Relaxed structures from a DFT study of interstitial H at the intrinsic stacking fault on (111) in InSb (F-43m)

They can include metastable forms and reference structures, such as a clean host or a free molecule. Learned potentials proposed many of the starting structures, and made any amorphous part.

A guest at one site (HIn60Sb60, charge +1), relaxed in r2SCAN:
121
Lattice="13.9059 -8.0286 0 0 16.0572 0 0 0 18.9448" pbc="T T T"
Sb 6.956 -4.012 2.827
Sb 11.588 -4.013 2.827
Sb 4.637 -0.084 2.786
Sb 9.293 -0.008 2.811
Sb 11.591 4.016 2.827
Sb 2.245 4.06 2.785
Sb 7.028 4.06 2.784
Sb 0.002 8.033 2.827
Sb 9.271 8.032 2.827
Sb 13.887 8.02 2.811
Sb 4.637 8.055 2.811
Sb 2.317 12.045 2.827
In 4.637 2.679 3.218
In 9.272 -5.35 3.772
In 13.882 -5.381 3.772
In 6.995 -1.341 3.772
In 11.604 -1.343 3.78
In 9.297 2.648 3.773
In 2.335 6.731 3.773
In 6.939 6.73 3.773
In 11.577 6.686 3.779
In 0.001 10.707 3.772
In 4.637 10.724 3.78
In 2.279 14.716 3.772
H 4.638 2.682 5.273
Sb 9.273 -5.349 6.608
Sb 13.889 -5.337 6.608
Sb 6.954 -1.356 6.608
Sb 11.589 -1.334 6.615
Sb 9.29 2.691 6.608
Sb 2.301 6.704 6.609
Sb 6.973 6.704 6.609
Sb 11.591 6.695 6.614
Sb 0.002 10.708 6.608
Sb 4.637 10.707 6.615
Sb 2.32 14.701 6.608
Sb 4.638 2.68 7.02
In 9.28 -2.681 7.566
In 13.9 -2.667 7.58
In 2.212 1.28 7.619
In 7.064 1.279 7.621
In 11.601 1.34 7.565
In 13.901 5.348 7.566
In 9.281 5.361 7.58
In 4.637 5.482 7.622
In 2.316 9.38 7.565
In 6.959 9.38 7.565
In 11.58 9.368 7.565
In 4.638 13.375 7.579
Sb 11.588 -6.687 10.411
Sb 4.637 -2.672 10.422
Sb 9.274 -2.675 10.411
Sb 11.593 1.342 10.411
Sb 0.003 5.355 10.423
Sb 9.272 5.355 10.423
Sb 2.319 9.373 10.411
Sb 6.957 9.373 10.411
Sb 0.001 13.383 10.411
Sb 2.305 1.333 10.453
Sb 6.971 1.332 10.455
Sb 4.637 5.375 10.456
In 9.272 -5.349 11.361
In 13.891 -5.346 11.379
In 6.959 -1.352 11.379
In 11.587 -1.333 11.36
In 4.637 2.68 11.368
In 9.289 2.683 11.38
In 2.307 6.707 11.38
In 6.967 6.707 11.38
In 11.593 6.696 11.359
In 0.002 10.708 11.361
In 4.637 10.704 11.36
In 2.315 14.707 11.379
Sb 9.274 -5.348 14.209
Sb 13.902 -5.346 14.222
Sb 2.319 -1.34 14.222
Sb 6.958 -1.341 14.222
Sb 11.584 -1.33 14.206
Sb 4.638 2.68 14.214
Sb 9.281 2.682 14.223
Sb 2.315 6.699 14.223
Sb 6.961 6.7 14.223
Sb 11.599 6.699 14.206
Sb 0.003 10.709 14.209
Sb 4.638 10.701 14.207
In 13.899 -2.666 15.143
In 2.318 1.341 15.146
In 6.96 1.34 15.146
In 4.639 5.361 15.146
In 9.285 5.363 15.143
In 4.639 13.374 15.143
In 11.586 -6.687 15.156
In 9.277 -2.677 15.156
In 11.598 1.342 15.156
In 2.319 9.376 15.156
In 6.959 9.377 15.156
In 0 13.381 15.155
Sb 11.586 -6.686 17.993
Sb 9.274 -2.676 17.993
Sb 13.886 -2.66 17.977
Sb 2.317 1.34 17.986
Sb 6.958 1.34 17.985
Sb 11.595 1.342 17.993
Sb 4.637 5.359 17.986
Sb 9.296 5.369 17.977
Sb 2.317 9.374 17.993
Sb 6.958 9.374 17.993
Sb 0.001 13.381 17.992
Sb 4.637 13.36 17.977
In 13.903 -8.028 18.918
In 6.96 -4.01 18.936
In 11.589 -4.014 18.936
In 4.638 -0.021 18.882
In 9.278 0.001 18.918
In 2.298 4.031 18.882
In 6.978 4.031 18.88
In 11.593 4.014 18.936
In 0.005 8.036 18.936
In 4.638 8.038 18.918
In 9.271 8.037 18.937
In 2.316 12.047 18.936

A guest at one site (HIn60Sb60, charge +1), relaxed in r2SCAN:
121
Lattice="13.9059 -8.0286 0 0 16.0572 0 0 0 18.9448" pbc="T T T"
Sb 6.95 -4.012 2.824
Sb 11.585 -4.01 2.823
Sb 4.631 -0.013 2.816
Sb 9.289 -0.006 2.81
Sb 2.283 4.039 2.792
Sb 6.966 4.032 2.816
Sb 11.589 4.022 2.824
Sb 0 8.036 2.823
Sb 4.636 8.04 2.821
Sb 9.272 8.036 2.825
Sb 13.9 8.03 2.821
Sb 2.316 12.045 2.825
In 4.619 2.691 3.63
In 6.97 -1.328 3.732
In 9.274 2.664 3.732
In 13.896 -5.355 3.76
In 9.269 -5.346 3.763
In 11.602 -1.341 3.771
In 13.904 2.682 3.763
In 2.32 6.708 3.76
In 6.952 6.709 3.76
In 11.583 6.695 3.769
In 4.632 10.715 3.769
In 2.305 14.719 3.76
Sb 4.293 2.879 6.472
Sb 13.862 -5.338 6.601
Sb 6.958 -1.422 6.58
Sb 11.588 -1.333 6.609
Sb 9.35 2.72 6.581
Sb 2.286 6.729 6.6
Sb 6.972 6.705 6.601
Sb 11.589 6.692 6.608
Sb 0.017 10.726 6.601
Sb 4.639 10.709 6.608
Sb 9.266 10.688 6.601
Sb 2.319 14.703 6.601
H 5.724 2.05 7.039
In 9.3 -2.713 7.567
In 13.9 -2.668 7.573
In 2.197 1.285 7.596
In 11.64 1.339 7.566
In 9.276 5.381 7.599
In 13.9 5.359 7.571
In 4.624 5.493 7.596
In 2.319 9.395 7.568
In 6.95 9.376 7.571
In 11.569 9.36 7.568
In 4.618 13.368 7.598
In 7.401 1.084 7.74
Sb 11.591 -6.692 10.413
Sb 4.638 -2.677 10.435
Sb 9.281 -2.682 10.413
Sb 2.305 1.328 10.427
Sb 11.602 1.338 10.413
Sb 0.002 5.355 10.416
Sb 4.641 5.374 10.427
Sb 9.276 5.356 10.435
Sb 2.323 9.37 10.413
Sb 6.958 9.372 10.416
Sb 0.002 13.38 10.416
Sb 6.975 1.328 10.501
In 4.609 2.694 11.345
In 9.277 -5.357 11.37
In 13.896 -5.345 11.372
In 6.965 -1.374 11.398
In 11.591 -1.337 11.367
In 9.31 2.688 11.398
In 2.31 6.699 11.372
In 6.965 6.704 11.38
In 11.598 6.695 11.373
In 0.009 10.706 11.37
In 4.638 10.698 11.373
In 2.315 14.707 11.38
Sb 9.277 -5.353 14.215
Sb 2.321 -1.337 14.223
Sb 6.96 -1.346 14.236
Sb 11.588 -1.333 14.212
Sb 0.004 2.68 14.216
Sb 4.645 2.676 14.197
Sb 9.286 2.683 14.236
Sb 2.321 6.694 14.217
Sb 6.959 6.695 14.223
Sb 11.596 6.695 14.218
Sb 0.009 10.708 14.216
Sb 4.641 10.704 14.218
In 2.325 1.342 15.15
In 6.962 1.339 15.15
In -0.001 5.359 15.146
In 4.64 5.353 15.15
In 11.594 -6.688 15.159
In 9.283 -2.681 15.163
In 11.604 1.339 15.163
In 9.279 5.364 15.162
In 2.324 9.369 15.159
In 6.96 9.372 15.161
In 0.003 13.381 15.161
In 4.635 13.377 15.162
Sb 11.591 -6.686 17.995
Sb 9.273 -2.677 17.997
Sb 13.896 -2.665 17.981
Sb 2.32 1.343 17.988
Sb 6.954 1.343 17.989
Sb 11.595 1.344 17.997
Sb 4.637 5.356 17.988
Sb 9.276 5.361 17.996
Sb 2.32 9.37 17.995
Sb 6.956 9.371 17.996
Sb 0.002 13.384 17.997
Sb 4.634 13.379 17.996
In 6.954 -4.011 18.932
In 11.591 -4.011 18.933
In 0.002 0.004 18.928
In 4.637 0.001 18.92
In 9.275 0.003 18.915
In 2.307 4.026 18.902
In 6.958 4.02 18.92
In 11.59 4.02 18.933
In 0.003 8.033 18.933
In 4.638 8.033 18.928
In 9.273 8.036 18.934
In 2.317 12.045 18.934

A guest at one site (HIn60Sb60, charge +1), relaxed in r2SCAN:
121
Lattice="13.9059 -8.0286 0 0 16.0572 0 0 0 18.9448" pbc="T T T"
In 6.968 -4.02 0.005
In 11.595 -4.015 -0.001
In 4.618 -0.03 0.003
In 9.31 -0.018 0.04
In 2.31 4.024 0.004
In 11.606 4.012 0.005
In 6.975 4.051 0.003
In 0.008 8.031 -0.001
In 4.642 8.042 0.009
In 9.28 8.044 0.004
In 13.902 8.024 0.009
In 2.313 12.034 0.004
Sb 6.957 -4.013 2.836
Sb 11.589 -4.012 2.83
Sb 0.002 0.001 2.838
Sb 4.638 0.004 2.834
Sb 2.319 4.018 2.834
Sb 6.955 4.017 2.834
Sb 11.593 4.017 2.836
Sb 0.003 8.034 2.83
Sb 4.64 8.033 2.838
Sb 9.277 8.034 2.833
Sb 2.32 12.042 2.833
Sb 9.283 -0.002 2.863
In 9.275 -5.349 3.775
In 2.32 -1.34 3.768
In 6.954 -1.338 3.775
In 11.605 -1.343 3.781
In -0.001 2.68 3.766
In 4.636 2.681 3.771
In 9.275 2.684 3.775
In 2.318 6.697 3.766
In 6.96 6.697 3.768
In 11.59 6.693 3.774
In 0.003 10.707 3.775
In 4.638 10.709 3.774
Sb 9.27 -5.349 6.611
Sb 13.898 -5.345 6.601
Sb 6.954 -1.334 6.614
Sb 11.595 -1.337 6.615
Sb 4.63 2.684 6.609
Sb 9.271 2.68 6.614
Sb 2.312 6.7 6.601
Sb 6.962 6.698 6.604
Sb 11.588 6.694 6.61
Sb 0 10.71 6.611
Sb 4.637 10.71 6.61
Sb 2.32 14.714 6.604
In 9.275 -2.673 7.549
In 2.306 1.336 7.526
In 6.949 1.345 7.548
In 11.592 1.34 7.549
In 4.635 5.371 7.526
In 11.587 -6.687 7.551
In 4.638 -2.673 7.554
In 0.005 5.354 7.557
In 9.273 5.356 7.554
In 2.319 9.374 7.551
In 6.953 9.372 7.552
In 0 13.386 7.552
Sb 11.583 -6.688 10.401
Sb 4.635 -2.677 10.407
Sb 9.282 -2.676 10.4
Sb 2.289 1.331 10.375
Sb 6.957 1.34 10.411
Sb 11.597 1.335 10.401
Sb 0.003 5.355 10.407
Sb 4.631 5.387 10.375
Sb 9.275 5.359 10.407
Sb 2.317 9.377 10.401
Sb 6.952 9.371 10.403
Sb 0 13.386 10.402
In 4.614 2.693 11.226
In 13.894 -5.349 11.349
In 2.318 -1.336 11.344
In 6.961 -1.343 11.325
In 9.282 2.678 11.325
In 2.312 6.705 11.349
In 6.955 6.695 11.343
In 9.268 -5.351 11.35
In 11.593 -1.337 11.357
In 11.592 6.697 11.354
In 0.001 10.713 11.35
In 4.635 10.704 11.355
Sb 4.3 2.876 14.082
Sb 13.867 -5.34 14.202
Sb 6.96 -1.426 14.184
Sb 11.591 -1.335 14.207
Sb 9.355 2.722 14.184
Sb 2.291 6.727 14.202
Sb 6.968 6.707 14.197
Sb 11.59 6.691 14.205
Sb 0.019 10.722 14.2
Sb 4.641 10.71 14.205
Sb 9.271 10.688 14.2
Sb 2.315 14.705 14.197
H 5.729 2.054 14.65
In 9.306 -2.714 15.165
In 13.903 -2.669 15.166
In 2.201 1.283 15.201
In 11.644 1.335 15.165
In 9.273 5.387 15.188
In 13.899 5.356 15.165
In 4.628 5.491 15.2
In 2.323 9.393 15.164
In 6.952 9.379 15.165
In 11.573 9.358 15.164
In 4.612 13.369 15.188
In 7.415 1.076 15.339
Sb 11.597 -6.688 17.997
Sb 9.278 -2.678 18
Sb 2.317 1.341 18.02
Sb 11.597 1.34 18
Sb 0 5.357 17.998
Sb 4.636 5.359 18.019
Sb 9.294 5.365 18.012
Sb 2.323 9.365 17.997
Sb 6.959 9.366 17.998
Sb 0.008 13.383 17.999
Sb 4.64 13.361 18.012
Sb 6.967 1.335 18.087

A guest at one site (HIn60Sb60, charge +1), relaxed in r2SCAN:
121
Lattice="13.9059 -8.0286 0 0 16.0572 0 0 0 18.9448" pbc="T T T"
In 4.637 -0.006 0.004
In 9.293 -0.007 0.015
In 2.312 4.023 0.004
In 6.963 4.023 0.003
In 13.888 8.021 0.015
In 4.638 8.055 0.015
Sb 6.956 -4.016 2.827
Sb 11.585 -4.01 2.827
Sb 4.637 0.002 2.836
Sb 9.278 0 2.842
Sb 13.904 0.007 2.827
Sb 2.318 4.018 2.836
Sb 6.956 4.018 2.836
Sb 11.595 4.019 2.827
Sb 4.637 8.039 2.843
Sb 9.276 8.035 2.827
Sb 13.902 8.028 2.842
Sb 2.318 12.041 2.827
In 9.272 -5.349 3.771
In 13.901 -5.347 3.76
In 6.957 -1.342 3.759
In 11.596 -1.338 3.774
In 4.637 2.68 3.771
In 9.279 2.681 3.76
In 2.315 6.699 3.759
In 6.96 6.699 3.76
In 11.585 6.691 3.774
In 0.002 10.708 3.771
In 4.637 10.715 3.774
In 2.317 14.715 3.76
Sb 9.272 -5.348 6.609
Sb 13.892 -5.343 6.596
Sb 6.957 -1.35 6.596
Sb 11.589 -1.334 6.61
Sb 4.637 2.681 6.617
Sb 9.287 2.685 6.596
Sb 2.307 6.705 6.596
Sb 6.967 6.705 6.596
Sb 11.59 6.695 6.61
Sb 0.001 10.709 6.609
Sb 4.637 10.708 6.611
Sb 2.316 14.707 6.596
In 4.637 -2.673 7.546
In 2.297 1.329 7.507
In 6.978 1.329 7.508
In 0.001 5.357 7.545
In 4.637 5.384 7.509
In 9.273 5.357 7.545
In 11.586 -6.688 7.555
In 9.276 -2.675 7.555
In 11.595 1.341 7.555
In 13.904 5.354 7.555
In 2.319 9.376 7.554
In 6.956 9.376 7.555
Sb 11.586 -6.689 10.406
Sb 9.275 -2.677 10.406
Sb 13.893 -2.665 10.396
Sb 2.241 1.295 10.371
Sb 7.032 1.295 10.372
Sb 11.594 1.34 10.406
Sb 4.637 5.444 10.373
Sb 9.287 5.363 10.396
Sb 2.318 9.373 10.406
Sb 6.956 9.372 10.406
Sb -0.001 13.38 10.406
Sb 4.637 13.366 10.397
In 4.636 2.677 10.801
In 9.272 -5.351 11.361
In 13.879 -5.324 11.364
In 6.946 -1.374 11.364
In 11.58 -1.331 11.366
In 9.3 2.705 11.364
In 2.282 6.704 11.364
In 6.991 6.703 11.364
In 11.599 6.698 11.366
In 0.001 10.706 11.361
In 4.637 10.696 11.366
In 2.327 14.683 11.364
H 4.635 2.678 12.868
Sb 9.274 -5.348 14.209
Sb 13.889 -5.337 14.21
Sb 6.956 -1.358 14.21
Sb 11.592 -1.335 14.213
Sb 9.294 2.692 14.21
Sb 2.3 6.706 14.21
Sb 6.977 6.706 14.21
Sb 11.59 6.694 14.213
Sb 0.003 10.709 14.209
Sb 4.638 10.71 14.213
Sb 2.321 14.7 14.21
Sb 4.639 2.681 14.618
In 9.284 -2.679 15.162
In 13.902 -2.668 15.179
In 2.213 1.28 15.213
In 7.065 1.279 15.212
In 11.603 1.337 15.161
In 13.899 5.349 15.162
In 9.281 5.36 15.179
In 4.638 5.483 15.212
In 2.32 9.383 15.162
In 6.958 9.383 15.161
In 11.58 9.366 15.162
In 4.639 13.377 15.179
Sb 11.59 -6.686 17.996
Sb 4.637 -2.679 18.009
Sb 9.271 -2.673 17.996
Sb 13.903 -2.67 18.009
Sb 2.304 1.333 18.038
Sb 6.97 1.333 18.037
Sb 11.59 1.343 17.996
Sb 4.637 5.374 18.037
Sb 9.277 5.359 18.009
Sb 2.318 9.37 17.996
Sb 6.956 9.37 17.996
Sb 0.003 13.384 17.996
In 6.959 -4.015 18.94
In 11.584 -4.013 18.94
In 11.596 4.016 18.94
In 0.001 8.038 18.94
In 9.274 8.038 18.94
In 2.315 12.042 18.94

A guest at one site (HIn60Sb60, charge +1), relaxed in r2SCAN:
121
Lattice="13.9059 -8.0286 0 0 16.0572 0 0 0 18.9448" pbc="T T T"
In 6.964 -4.019 -0.001
In 11.583 -4.007 0.011
In 9.283 -0.001 -0.002
In 6.962 4.022 0.011
In 11.581 4.01 -0.001
In 0 8.043 -0.001
In 4.639 8.043 -0.002
In 9.262 8.027 -0.001
In 2.32 12.037 0.011
In 4.745 -0.059 0.057
In 2.319 4.141 0.057
In 13.801 7.97 0.057
Sb 6.954 -4.013 2.83
Sb 11.586 -4.009 2.839
Sb 9.273 0.004 2.83
Sb 6.958 4.019 2.839
Sb 11.59 4.016 2.83
Sb 0 8.032 2.83
Sb 4.638 8.032 2.83
Sb 9.271 8.032 2.83
Sb 2.319 12.041 2.839
Sb 4.651 -0.006 2.878
Sb 2.319 4.034 2.878
Sb 13.893 8.023 2.878
In 9.268 -5.351 3.773
In 13.899 -5.344 3.787
In 6.976 -1.347 3.793
In 11.59 -1.331 3.773
In 4.646 2.684 3.786
In 9.277 2.677 3.773
In 13.904 2.676 3.773
In 2.32 6.718 3.793
In 6.955 6.698 3.773
In 11.569 6.681 3.793
In 4.641 10.705 3.773
In 2.32 14.711 3.787
Sb 9.268 -5.35 6.608
Sb 2.319 -1.338 6.621
Sb 6.965 -1.341 6.622
Sb 11.587 -1.332 6.608
Sb -0.001 2.68 6.621
Sb 4.639 2.68 6.621
Sb 9.276 2.679 6.608
Sb 2.319 6.705 6.622
Sb 6.956 6.696 6.608
Sb 11.579 6.687 6.622
Sb -0.001 10.704 6.608
Sb 4.638 10.704 6.608
In 4.643 -2.679 7.546
In 6.962 1.339 7.546
In 13.902 5.35 7.546
In 0 5.363 7.546
In 4.639 5.363 7.546
In 11.582 9.367 7.547
In 9.282 -2.679 7.562
In 2.319 1.341 7.559
In 11.59 1.341 7.559
In 9.263 5.35 7.562
In 2.319 9.38 7.562
In 6.955 9.37 7.559
Sb 4.649 -2.683 10.394
Sb 9.279 -2.677 10.41
Sb 2.319 1.341 10.417
Sb 6.969 1.334 10.394
Sb 11.59 1.341 10.408
Sb 13.895 5.345 10.394
Sb -0.001 5.371 10.394
Sb 4.639 5.371 10.394
Sb 9.265 5.351 10.41
Sb 2.319 9.377 10.41
Sb 6.954 9.369 10.408
Sb 11.575 9.363 10.394
In 13.883 -5.337 11.309
In 6.958 -1.339 11.342
In 4.66 2.692 11.309
In 2.318 6.698 11.342
In 11.584 6.69 11.341
In 2.319 14.695 11.309
In 9.268 -5.351 11.357
In 11.588 -1.332 11.358
In 9.275 2.678 11.358
In 13.904 2.676 11.358
In 6.955 6.696 11.358
In 4.639 10.704 11.358
Sb 9.271 -5.352 14.208
Sb 13.83 -5.304 14.172
Sb 6.976 -1.347 14.193
Sb 11.592 -1.333 14.208
Sb 4.715 2.724 14.171
Sb 9.274 2.676 14.208
Sb 13.904 2.679 14.208
Sb 2.32 6.718 14.193
Sb 6.953 6.696 14.208
Sb 11.57 6.682 14.193
Sb 4.64 10.708 14.208
Sb 2.32 14.632 14.172
In 2.32 1.341 14.59
In 4.679 -2.68 15.159
In 9.289 -2.682 15.161
In 6.982 1.309 15.159
In 11.59 1.341 15.158
In 9.258 5.347 15.161
In 13.867 5.349 15.159
In 0.018 5.395 15.159
In 4.622 5.395 15.159
In 11.564 9.337 15.159
In 2.32 9.388 15.161
In 6.955 9.37 15.158
H 2.317 1.339 16.656
Sb 11.572 -6.678 17.994
Sb 9.272 -2.674 17.995
Sb 13.89 -2.663 17.994
Sb 11.59 1.341 17.994
Sb 6.972 1.351 17.993
Sb 4.654 5.366 17.993
Sb 9.272 5.355 17.995
Sb 2.319 9.369 17.995
Sb 6.955 9.369 17.994
Sb 0.001 13.363 17.994
Sb 4.638 13.363 17.994
Sb 2.319 1.341 18.404
